Relaxed structures from a DFT study of these cases:
- MoO2Cl2 adsorbed on a full inhibitor layer of trimethoxy(propyl)silane (bound by Si(nPr)(OMe)3 + H* → SiC5H13O2* + CH4O; 2.3 per nm²) on hydroxylated monoclinic ZrO2(-111), with 4.5 bridging OH per nm²
- the reaction O-[C5H13O2Si]* + MoO2Cl2 → O-MoOCl2(O[C5H13O2Si])* at a full inhibitor layer of trimethoxy(propyl)silane (bound by Si(nPr)(OMe)3 + H* → SiC5H13O2* + CH4O; 2.3 per nm²) on hydroxylated monoclinic ZrO2(-111), with 4.5 bridging OH per nm²
- the reaction O-H* + MoO2Cl2 → O-MoO2Cl* + HCl at a full inhibitor layer of trimethoxy(propyl)silane (bound by Si(nPr)(OMe)3 + H* → SiC5H13O2* + CH4O; 2.3 per nm²) on hydroxylated monoclinic ZrO2(-111), with 4.5 bridging OH per nm²
- MoO2Cl2 adsorbed on a full inhibitor layer of trimethoxy(propyl)silane (bound by Si(nPr)(OMe)3 + H* → SiC5H13O2* + CH4O; 2.3 per nm²), less one molecule per cell, on hydroxylated monoclinic ZrO2(-111), with 4.5 bridging OH per nm²
- the reaction O-H* + MoO2Cl2 → O-MoO2Cl* + HCl at a full inhibitor layer of trimethoxy(propyl)silane (bound by Si(nPr)(OMe)3 + H* → SiC5H13O2* + CH4O; 2.3 per nm²), less one molecule per cell, on hydroxylated monoclinic ZrO2(-111), with 4.5 bridging OH per nm²
- the reaction O-[C5H13O2Si]* + MoO2Cl2 → O-MoO2Cl* + [C5H13O2Si]Cl* at a full inhibitor layer of trimethoxy(propyl)silane (bound by Si(nPr)(OMe)3 + H* → SiC5H13O2* + CH4O; 2.3 per nm²), less one molecule per cell, on hydroxylated monoclinic ZrO2(-111), with 4.5 bridging OH per nm²

They can include metastable forms and reference structures, such as a clean host or a free molecule. Learned potentials proposed many of the starting structures, and made any amorphous part.

A slab (C15Cl2H48MoO86Si3Zr36), relaxed in r2SCAN+rVV10 with the first 45 atoms held:
191
Lattice="11.9703 0 0 -4.9808 11.1149 0 0 0 30" pbc="T T F"
H 0.136 2.003 6.001
H 6.455 5.707 6.001
H 0.808 9.414 6
H 7.439 2.711 6.131
H 1.79 6.416 6.131
H -3.862 10.115 6.135
O -0.314 2.757 6.399
O 6.005 6.461 6.4
O 0.357 10.167 6.4
O 7.946 3.331 6.665
O 2.297 7.037 6.664
O -3.355 10.739 6.665
O 10.665 0.424 7.316
O 5.014 4.129 7.315
O -0.636 7.834 7.316
O 4.149 0.677 7.63
O 8.146 0.699 7.563
Zr 9.684 2.355 7.648
O -1.501 4.382 7.631
O 2.496 4.404 7.561
Zr 4.033 6.059 7.648
O -3.155 8.109 7.562
O 4.819 8.087 7.63
Zr -1.617 9.764 7.648
Zr 3.741 2.632 8.046
Zr -1.91 6.337 8.046
Zr 4.411 10.042 8.046
Zr 6.226 0.108 8.101
Zr 0.575 3.813 8.1
Zr 6.894 7.518 8.101
O 1.751 2.014 8.175
O 8.07 5.719 8.178
O 2.42 9.424 8.178
Zr 0.501 0.4 8.405
Zr 6.821 4.106 8.405
Zr 1.17 7.811 8.405
O 5.89 2.14 8.743
O 0.24 5.845 8.743
O 6.559 9.55 8.743
O -0.659 2.231 9.026
O 5.661 5.936 9.027
O 0.01 9.641 9.027
O 8.57 3.07 9.241
O 2.919 6.775 9.241
O -2.731 10.48 9.241
O 3.804 3 9.982
O -1.876 6.699 9.988
O 4.459 10.389 9.992
O 6.677 0.178 10.322
O 1.021 3.88 10.306
O 7.346 7.593 10.329
O 0.249 0.302 10.547
O 6.58 4.035 10.546
O 0.91 7.727 10.531
Zr 5.553 2.039 10.864
Zr -0.112 5.74 10.855
Zr 6.216 9.442 10.865
O 4.249 0.468 11.086
Zr -0.269 2.326 11.14
O -1.409 4.175 11.073
O 4.926 7.872 11.105
Zr 0.4 9.73 11.148
Zr 6.056 6.041 11.187
Zr 8.616 3.554 11.278
Zr 2.966 7.249 11.263
Zr -2.676 10.939 11.262
O 9.73 1.74 11.384
O 4.096 5.447 11.407
O -1.579 9.141 11.38
Zr 8.444 0.153 11.583
Zr 2.801 3.863 11.56
Zr -2.854 7.548 11.605
O 1.823 1.848 11.87
O 2.452 9.252 11.896
O 8.094 5.584 11.952
O 1.647 5.696 12.045
O 7.301 1.987 12.091
O -4.019 9.372 12.14
O 4.603 2.99 12.438
O -1.085 6.689 12.429
O 5.241 10.372 12.45
O -0.205 2.734 13.14
O 0.387 10.094 13.175
O 6.067 6.42 13.265
O 8.886 3.661 13.474
O 3.266 7.299 13.482
O -2.386 10.982 13.47
O 2.5 3.777 13.635
O 8.055 0.014 13.658
O -3.15 7.456 13.745
Zr 1.507 1.759 13.994
Zr 2.129 9.153 14.04
Zr 7.807 5.455 14.122
Zr 7.698 2.015 14.298
Zr 1.989 5.729 14.269
Zr -3.65 9.443 14.319
O 0.01 5.148 14.403
O 0.275 0.168 14.501
O 5.709 1.499 14.542
Zr 4.563 3.319 14.458
O 6.594 3.871 14.521
Zr -1.107 6.904 14.473
O 0.915 7.549 14.477
Zr 5.182 10.716 14.451
O 9.799 1.634 14.593
O 6.38 8.909 14.617
Zr -1.279 3.528 14.724
Zr -0.607 11.082 14.695
Zr 4.997 7.338 14.785
O 3.297 1.782 15.016
O 4.095 5.357 15.04
O -1.495 9.046 15.05
O 3.924 9.155 15.078
O -2.362 5.362 15.173
O 0.583 2.78 15.636
O 1.105 10.145 15.711
O 6.789 6.547 15.881
H 1.121 3.538 15.97
H 1.676 10.822 16.124
O 1.966 5.063 16.217
O 7.827 1.299 16.289
O -3.452 8.691 16.446
O -1.815 10.756 16.549
O -1.001 7.431 16.64
O 4.461 3.799 16.732
O 10.163 0.09 16.75
O 3.949 6.912 16.77
Si -1.809 8.965 16.786
O 10.087 2.749 16.869
Si 3.467 5.216 16.871
H -0.015 1.109 17.008
H 2.392 1.469 17.045
H 7.07 10.451 17.031
Si 9.144 1.364 17.191
H 0.23 5.903 17.178
C 11.474 0.195 17.349
H 5.273 2.021 17.342
H 3.729 8.876 17.307
C 2.632 0.528 17.532
H -0.514 4.129 17.479
Mo 7.312 7.437 17.494
Cl 7.822 4.13 17.619
C -0.427 6.621 17.664
H 2.358 7.827 17.737
C 3.448 7.902 17.691
C 4.789 2.893 17.789
C -1.149 3.379 17.932
H 1.736 0.092 17.965
O 6.307 8.693 18.04
H -1.215 6.134 18.237
H 3.35 0.693 18.331
H 3.898 2.595 18.33
H 1.845 3.249 18.265
H 0.187 7.229 18.328
H 0.081 10.719 18.329
H 11.385 0.164 18.437
H -0.51 2.656 18.437
H 6.944 4.831 18.397
H 5.488 3.354 18.48
O 8.608 7.088 18.538
H 10.138 3.854 18.634
C -1.444 9.176 18.636
C 3.022 5.036 18.72
H 3.889 7.753 18.674
H 0.721 9.169 18.758
H 0.921 4.597 18.852
C 8.883 1.189 19.023
C 1.864 4.068 18.994
C -0.107 9.854 18.974
Cl 5.934 6.074 19.098
H -2.258 9.755 19.08
H 4.464 10.208 19.081
H 2.737 10.484 19.062
H 2.766 6.002 19.161
H -1.496 8.222 19.156
H 8.029 1.812 19.307
H 3.887 4.706 19.291
C 3.68 10.856 19.48
H 9.736 1.604 19.569
C 1.901 3.487 20.403
C -0.049 10.282 20.435
H 1.059 2.815 20.593
H 2.823 2.923 20.568
H 0.907 10.743 20.689
H -0.841 11.003 20.657
C 3.663 10.733 20.999
H -0.198 9.425 21.096
H 1.869 4.281 21.152
H 3.431 9.714 21.317
H 7.907 0.289 21.447
H 4.639 10.997 21.413

A slab (C15ClH47MoO86Si3Zr36), relaxed in r2SCAN+rVV10 with the first 45 atoms held:
189
Lattice="11.9703 0 0 -4.9808 11.1149 0 0 0 30" pbc="T T F"
H 0.136 2.003 6.001
H 6.455 5.707 6.001
H 0.808 9.414 6
H 7.439 2.711 6.131
H 1.79 6.416 6.131
H -3.862 10.115 6.135
O -0.314 2.757 6.399
O 6.005 6.461 6.4
O 0.357 10.167 6.4
O 7.946 3.331 6.665
O 2.297 7.037 6.664
O -3.355 10.739 6.665
O 10.665 0.424 7.316
O 5.014 4.129 7.315
O -0.636 7.834 7.316
O 4.149 0.677 7.63
O 8.146 0.699 7.563
Zr 9.684 2.355 7.648
O -1.501 4.382 7.631
O 2.496 4.404 7.561
Zr 4.033 6.059 7.648
O -3.155 8.109 7.562
O 4.819 8.087 7.63
Zr -1.617 9.764 7.648
Zr 3.741 2.632 8.046
Zr -1.91 6.337 8.046
Zr 4.411 10.042 8.046
Zr 6.226 0.108 8.101
Zr 0.575 3.813 8.1
Zr 6.894 7.518 8.101
O 1.751 2.014 8.175
O 8.07 5.719 8.178
O 2.42 9.424 8.178
Zr 0.501 0.4 8.405
Zr 6.821 4.106 8.405
Zr 1.17 7.811 8.405
O 5.89 2.14 8.743
O 0.24 5.845 8.743
O 6.559 9.55 8.743
O -0.659 2.231 9.026
O 5.661 5.936 9.027
O 0.01 9.641 9.027
O 8.57 3.07 9.241
O 2.919 6.775 9.241
O -2.731 10.48 9.241
O 3.796 2.991 9.98
O -1.871 6.7 9.987
O 4.46 10.392 9.998
O 6.676 0.171 10.323
O 1.022 3.877 10.308
O 7.345 7.6 10.323
O 0.248 0.303 10.548
O 6.577 4.031 10.541
O 0.915 7.729 10.533
Zr 5.552 2.034 10.857
Zr -0.109 5.741 10.856
Zr 6.218 9.444 10.872
O 4.248 0.467 11.102
Zr -0.268 2.323 11.145
O -1.404 4.172 11.077
O 4.924 7.877 11.1
Zr 6.055 6.041 11.171
Zr 0.402 9.729 11.153
Zr 8.619 3.552 11.268
Zr 2.968 7.249 11.266
Zr -2.682 10.937 11.27
O 9.733 1.735 11.386
O 4.092 5.448 11.398
O -1.579 9.143 11.378
Zr 8.446 0.147 11.591
Zr 2.797 3.861 11.56
Zr -2.855 7.558 11.598
O 1.812 1.842 11.891
O 8.099 5.585 11.92
O 2.458 9.252 11.909
O 1.648 5.696 12.049
O 7.303 1.983 12.079
O -4.026 9.374 12.144
O 4.602 3.004 12.411
O -1.077 6.687 12.431
O 5.246 10.379 12.477
O -0.22 2.716 13.157
O 6.066 6.421 13.235
O 0.387 10.074 13.181
O 8.892 3.656 13.456
O 3.284 7.299 13.495
O -2.413 10.967 13.482
O 2.497 3.773 13.638
O 8.061 0.015 13.677
O -3.14 7.465 13.723
Zr 1.481 1.749 14.023
Zr 7.809 5.461 14.079
Zr 2.14 9.153 14.055
Zr 7.685 2.028 14.281
Zr 2.002 5.725 14.277
Zr 4.562 3.299 14.427
O 0.016 5.15 14.431
Zr -3.647 9.424 14.362
O 5.692 1.486 14.469
O 6.601 3.868 14.534
Zr -1.097 6.914 14.47
O 0.929 7.548 14.474
Zr 5.178 10.721 14.479
O 0.27 0.16 14.584
O 6.376 8.912 14.637
O 9.776 1.64 14.66
Zr -1.295 3.549 14.724
Zr -0.62 11.072 14.687
Zr 5.029 7.33 14.783
O 3.287 1.768 15.002
O 4.131 5.347 15.035
O -1.483 9.033 15.044
O 3.93 9.149 15.117
O -2.377 5.384 15.161
O 0.523 2.772 15.683
O 1.093 10.154 15.722
O 6.886 6.511 15.77
H 1.068 3.52 16.018
H 1.646 10.842 16.137
O 2.032 5.071 16.213
O 7.701 1.433 16.303
O -3.421 8.593 16.448
O -1.861 10.738 16.532
O -0.911 7.439 16.649
O 4.453 3.695 16.657
O 10.001 0.206 16.828
O 9.852 2.981 16.833
Si 3.558 5.169 16.833
O 4.136 6.853 16.805
Si -1.801 8.938 16.789
H 2.198 1.406 16.982
Si 9.028 1.535 17.181
H 0.447 6.004 17.197
H 6.791 10.352 17.205
H 4.576 1.767 17.326
H -1.606 4.88 17.396
C 2.492 0.487 17.482
H -0.166 1.002 17.468
H 6.05 2.728 17.505
Mo 7.525 7.086 17.497
H 4.251 8.778 17.508
C 11.218 0.09 17.59
C 4.967 2.748 17.59
C -0.081 6.842 17.646
C 3.806 7.834 17.807
C 10.169 3.93 17.879
H 2.721 7.955 17.853
H -3.364 11.103 17.886
H 0.659 7.567 17.985
H 3.163 0.721 18.306
H 1.295 3.923 18.286
O -2.987 6.743 18.3
H -0.923 3.589 18.431
O 6.613 8.233 18.354
H -0.052 10.805 18.354
H 9.318 4.068 18.543
Cl 6.577 5.155 18.474
H -0.679 6.508 18.493
H 4.683 3 18.609
C -1.495 9.184 18.649
H 6.011 11.015 18.641
C 3.093 5.045 18.673
H 2.614 2.927 18.839
H 4.205 7.531 18.772
H 2.563 5.972 18.922
C 8.745 1.496 19.013
C 2.129 3.896 18.993
H 0.627 9.364 19.039
H -2.393 9.675 19.037
C -0.263 10.001 19.068
H 3.853 10.444 19.111
H 2.232 11.095 19.084
H -1.479 8.228 19.167
H 8.043 2.293 19.287
H 3.955 5.018 19.347
C 8.211 0.142 19.501
H 9.676 1.734 19.541
C 1.586 3.958 20.416
H 3.692 0.132 20.517
C -0.418 10.586 20.468
H 0.904 3.13 20.628
H 1.041 4.891 20.583
H 5.437 0.048 20.771
C 8.169 0.05 21.02
H 2.396 3.917 21.149
H -0.572 9.794 21.204
H 9.176 0.134 21.438
H 7.569 0.857 21.447
H 2.766 10.216 21.355

A slab (C15H48O84Si3Zr36), relaxed in r2SCAN+rVV10 with the first 45 atoms held:
186
Lattice="11.9703 0 0 -4.9808 11.1149 0 0 0 30" pbc="T T F"
H 0.136 2.003 6.001
H 6.455 5.707 6.001
H 0.808 9.414 6
H 7.439 2.711 6.131
H 1.79 6.416 6.131
H -3.862 10.115 6.135
O -0.314 2.757 6.399
O 6.005 6.461 6.4
O 0.357 10.167 6.4
O 7.946 3.331 6.665
O 2.297 7.037 6.664
O -3.355 10.739 6.665
O 10.665 0.424 7.316
O 5.014 4.129 7.315
O -0.636 7.834 7.316
O 4.149 0.677 7.63
O 8.146 0.699 7.563
Zr 9.684 2.355 7.648
O -1.501 4.382 7.631
O 2.496 4.404 7.561
Zr 4.033 6.059 7.648
O -3.155 8.109 7.562
O 4.819 8.087 7.63
Zr -1.617 9.764 7.648
Zr 3.741 2.632 8.046
Zr -1.91 6.337 8.046
Zr 4.411 10.042 8.046
Zr 6.226 0.108 8.101
Zr 0.575 3.813 8.1
Zr 6.894 7.518 8.101
O 1.751 2.014 8.175
O 8.07 5.719 8.178
O 2.42 9.424 8.178
Zr 0.501 0.4 8.405
Zr 6.821 4.106 8.405
Zr 1.17 7.811 8.405
O 5.89 2.14 8.743
O 0.24 5.845 8.743
O 6.559 9.55 8.743
O -0.659 2.231 9.026
O 5.661 5.936 9.027
O 0.01 9.641 9.027
O 8.57 3.07 9.241
O 2.919 6.775 9.241
O -2.731 10.48 9.241
O 3.788 2.988 9.989
O -1.862 6.693 9.99
O 4.459 10.397 9.99
O 6.672 0.174 10.318
O 1.022 3.88 10.317
O 7.342 7.585 10.318
O 0.251 0.316 10.54
O 6.57 4.022 10.539
O 0.919 7.726 10.54
Zr 5.545 2.035 10.862
Zr -0.105 5.74 10.863
Zr 6.216 9.444 10.863
O 4.252 0.467 11.106
O -1.398 4.172 11.103
O 4.921 7.877 11.105
Zr -0.265 2.323 11.155
Zr 6.054 6.028 11.155
Zr 0.404 9.732 11.155
Zr 8.618 3.539 11.266
Zr 2.967 7.243 11.268
Zr -2.683 10.948 11.268
O 9.731 1.736 11.381
O 4.08 5.441 11.38
O -1.57 9.145 11.381
Zr 8.447 0.152 11.58
Zr 2.796 3.858 11.582
Zr -2.854 7.562 11.583
O 1.798 1.855 11.907
O 8.117 5.56 11.906
O 2.466 9.264 11.907
O 7.292 1.981 12.074
O 1.64 5.685 12.08
O -4.009 9.389 12.08
O 4.589 2.999 12.447
O -1.061 6.701 12.45
O 5.261 10.406 12.448
O -0.271 2.662 13.191
O 6.049 6.367 13.192
O 0.398 10.068 13.193
O 8.909 3.593 13.483
O 3.258 7.295 13.486
O -2.392 11.001 13.485
O 8.131 0.049 13.674
O 2.482 3.756 13.678
O -3.17 7.459 13.68
Zr 1.487 1.743 14.052
Zr 7.806 5.448 14.052
Zr 2.155 9.154 14.053
Zr 7.647 2.026 14.305
Zr 1.999 5.73 14.316
Zr -3.652 9.435 14.317
O 0.259 0.157 14.539
O 5.671 1.48 14.481
Zr 4.534 3.274 14.468
O 6.578 3.862 14.538
O 0.024 5.186 14.495
Zr -1.117 6.978 14.471
O 0.929 7.566 14.544
O 6.344 8.89 14.497
Zr 5.205 10.684 14.466
Zr -1.276 3.613 14.729
Zr 5.043 7.319 14.73
Zr -0.606 11.023 14.728
O 9.74 1.652 15.006
O 4.093 5.357 15.014
O -1.563 9.063 15.011
O 3.275 1.732 15.11
O -2.376 5.435 15.111
O 3.945 9.143 15.103
O 0.526 2.763 15.686
O 6.843 6.464 15.69
O 1.196 10.177 15.691
H 1.08 3.468 16.076
H 7.395 7.168 16.085
H 1.744 10.887 16.084
O 7.706 1.405 16.285
O 2.064 5.101 16.303
O -3.586 8.815 16.306
O 10.225 0.116 16.749
O -1.068 7.524 16.746
Si 9.245 1.543 16.841
O 9.897 3.168 16.778
O 4.583 3.817 16.75
O 4.23 6.89 16.775
O -1.396 10.582 16.778
Si 3.603 5.249 16.854
Si -2.046 8.954 16.855
H 6.183 2.648 17.302
H 0.535 6.36 17.297
H 6.837 10.069 17.334
H 4.073 1.345 17.424
H 4.664 8.78 17.44
H -1.514 5.001 17.504
C 5.666 3.543 17.648
H 6.371 4.38 17.639
H 0.028 0.688 17.667
C 0.001 7.239 17.656
H 0.697 8.084 17.682
C 6.312 10.964 17.667
C 3.68 0.42 17.842
C 9.857 4.149 17.821
C 4.159 7.887 17.803
H 8.831 4.489 17.975
H 3.117 8.144 18.004
H 0.87 3.959 18.163
H 7.147 7.77 18.182
H 2.692 0.625 18.256
H 7.261 0.093 18.472
H 4.343 0.052 18.626
C 8.891 1.481 18.708
H 5.293 3.386 18.663
H 10.262 3.741 18.745
C 3.35 5.203 18.74
H -2.586 6.743 18.692
H -0.388 7.05 18.659
H 4.64 7.531 18.713
C -2.306 8.9 18.739
H 5.921 10.81 18.674
H 3.122 3.039 18.766
H 8.256 2.345 18.947
H 3.779 10.447 18.938
H 2.708 6.045 19.027
H -2.944 9.744 19.03
C 8.136 0.214 19.119
C 1.201 3.879 19.198
H 4.303 5.389 19.249
C 7.496 7.612 19.202
H 9.783 1.596 19.336
C 2.722 3.91 19.294
C -2.951 7.603 19.263
H -1.357 9.072 19.26
H 0.797 2.951 19.613
H 7.078 6.668 19.563
H 0.759 4.712 19.751
H 7.087 8.417 19.821
H 3.006 3.784 20.344
H -2.645 7.428 20.301
C 7.692 0.224 20.577
H 7.028 1.071 20.773
H 2.175 10.425 20.846
H 8.549 0.32 21.248

A slab (C15Cl2H48MoO86Si3Zr36), relaxed in r2SCAN+rVV10 with the first 45 atoms held:
191
Lattice="11.9703 0 0 -4.9808 11.1149 0 0 0 30" pbc="T T F"
H 0.136 2.003 6.001
H 6.455 5.707 6.001
H 0.808 9.414 6
H 7.439 2.711 6.131
H 1.79 6.416 6.131
H -3.862 10.115 6.135
O -0.314 2.757 6.399
O 6.005 6.461 6.4
O 0.357 10.167 6.4
O 7.946 3.331 6.665
O 2.297 7.037 6.664
O -3.355 10.739 6.665
O 10.665 0.424 7.316
O 5.014 4.129 7.315
O -0.636 7.834 7.316
O 4.149 0.677 7.63
O 8.146 0.699 7.563
Zr 9.684 2.355 7.648
O -1.501 4.382 7.631
O 2.496 4.404 7.561
Zr 4.033 6.059 7.648
O -3.155 8.109 7.562
O 4.819 8.087 7.63
Zr -1.617 9.764 7.648
Zr 3.741 2.632 8.046
Zr -1.91 6.337 8.046
Zr 4.411 10.042 8.046
Zr 6.226 0.108 8.101
Zr 0.575 3.813 8.1
Zr 6.894 7.518 8.101
O 1.751 2.014 8.175
O 8.07 5.719 8.178
O 2.42 9.424 8.178
Zr 0.501 0.4 8.405
Zr 6.821 4.106 8.405
Zr 1.17 7.811 8.405
O 5.89 2.14 8.743
O 0.24 5.845 8.743
O 6.559 9.55 8.743
O -0.659 2.231 9.026
O 5.661 5.936 9.027
O 0.01 9.641 9.027
O 8.57 3.07 9.241
O 2.919 6.775 9.241
O -2.731 10.48 9.241
O 3.786 2.973 9.988
O -1.87 6.703 9.998
O 4.469 10.397 9.988
O 6.665 0.179 10.315
O 1.027 3.868 10.32
O 7.352 7.603 10.324
O 0.255 0.302 10.547
O 6.579 4.03 10.54
O 0.911 7.721 10.535
Zr 5.544 2.034 10.858
Zr -0.117 5.748 10.876
Zr 6.227 9.44 10.876
O -1.396 4.171 11.081
Zr 6.06 6.041 11.144
O 4.918 7.883 11.092
Zr 0.403 9.728 11.149
O 4.25 0.463 11.152
Zr -0.26 2.318 11.152
Zr 8.626 3.553 11.258
Zr 2.964 7.239 11.255
O -1.579 9.134 11.348
Zr -2.688 10.913 11.285
O 9.737 1.743 11.374
O 4.081 5.441 11.372
Zr 8.451 0.156 11.563
Zr 2.793 3.861 11.574
Zr -2.842 7.565 11.624
O 1.818 1.808 11.93
O 8.129 5.591 11.904
O 2.462 9.263 11.871
O 7.303 1.985 12.07
O 1.638 5.688 12.069
O -4.017 9.374 12.155
O 4.602 3.019 12.423
O -1.075 6.689 12.48
O 5.255 10.411 12.454
O -0.217 2.715 13.166
O 6.074 6.406 13.161
O 0.336 9.974 13.185
O 8.898 3.637 13.439
O 3.248 7.294 13.461
O 8.068 0.013 13.633
O -2.41 10.89 13.57
O 2.476 3.756 13.651
O -3.098 7.512 13.786
Zr 7.811 5.433 14.037
Zr 2.151 9.14 14.004
Zr 1.48 1.733 14.052
Zr 7.693 2.007 14.263
Zr 1.988 5.716 14.31
O 5.682 1.489 14.444
Zr 4.549 3.303 14.43
O 6.609 3.827 14.506
O 0.01 5.157 14.489
O 6.355 8.899 14.478
Zr -3.688 9.395 14.474
Zr 5.175 10.721 14.457
O 0.269 0.143 14.626
Zr -1.099 6.929 14.557
O 0.934 7.545 14.557
O 9.779 1.644 14.657
Zr -1.306 3.55 14.726
Zr 5.016 7.321 14.692
Zr -0.595 11.079 14.7
O 3.277 1.77 15.039
O 4.088 5.361 14.964
O -2.392 5.368 15.149
O 3.94 9.158 15.085
O -1.473 9.026 15.38
O 6.74 6.381 15.559
O 1.206 10.203 15.567
O 0.513 2.784 15.683
H 1.074 3.511 16.034
H 1.753 10.874 16.025
O 7.732 1.272 16.274
O 2.094 5.053 16.279
H 6.838 6.266 16.521
O 4.606 3.822 16.693
O 4.226 6.893 16.731
O 7.959 8.618 16.653
O 10.179 0.279 16.818
O -0.914 7.266 16.79
O -1.214 10.852 16.772
O 9.705 3.005 16.862
Si 3.619 5.24 16.85
Si -0.94 9.051 17.046
H -0.215 5.371 17.145
H -0.049 1.354 17.241
Si 9.041 1.459 17.176
H 6.583 3.76 17.267
H 7.08 10.699 17.251
H 3.33 1.645 17.355
H 9.502 4.98 17.404
C 11.435 0.424 17.531
H 5.679 2.254 17.474
H 1.422 8.613 17.486
H 5.064 8.615 17.494
C 5.622 3.337 17.57
C -0.232 6.34 17.637
C 4.248 7.932 17.73
H 3.313 8.487 17.695
C 3.494 0.67 17.81
H 0.804 6.639 17.78
C 9.544 4.014 17.897
C 0.671 9.199 18.019
H 1.016 10.234 17.952
H 1.055 3.648 18.159
O -2.073 9.061 18.272
H 2.598 0.362 18.354
H 8.616 3.861 18.444
Mo 8.246 8.267 18.388
H 4.327 0.718 18.516
Cl 6.907 6.292 18.474
H 11.255 0.388 18.605
H 5.413 3.613 18.603
H -1.583 3.971 18.585
H -0.743 6.264 18.596
C 3.386 5.215 18.734
H 4.415 7.513 18.717
C 8.744 1.331 19.011
H 3.349 3.053 19.003
H 2.714 6.045 18.991
H 2.782 10.521 19.069
C 1.329 3.735 19.211
H 4.334 5.467 19.223
H 4.52 10.42 19.206
H 7.831 1.879 19.274
O 7.296 9.333 19.266
C 2.83 3.936 19.385
C 0.634 8.8 19.507
C 3.65 11.003 19.526
H 9.551 1.841 19.551
H 0.776 4.579 19.633
H 0.995 2.829 19.725
H 0.026 7.91 19.672
H 1.653 8.534 19.817
Cl -2.632 7.016 20.149
H -0.94 10.106 20.23
H 0.675 10.83 20.283
C 0.113 9.901 20.423
H 3.048 3.964 20.458
C 3.541 10.939 21.044
H 7.674 0.41 21.405
H 3.41 9.912 21.391
H 9.424 0.223 21.512
H 0.208 9.612 21.471
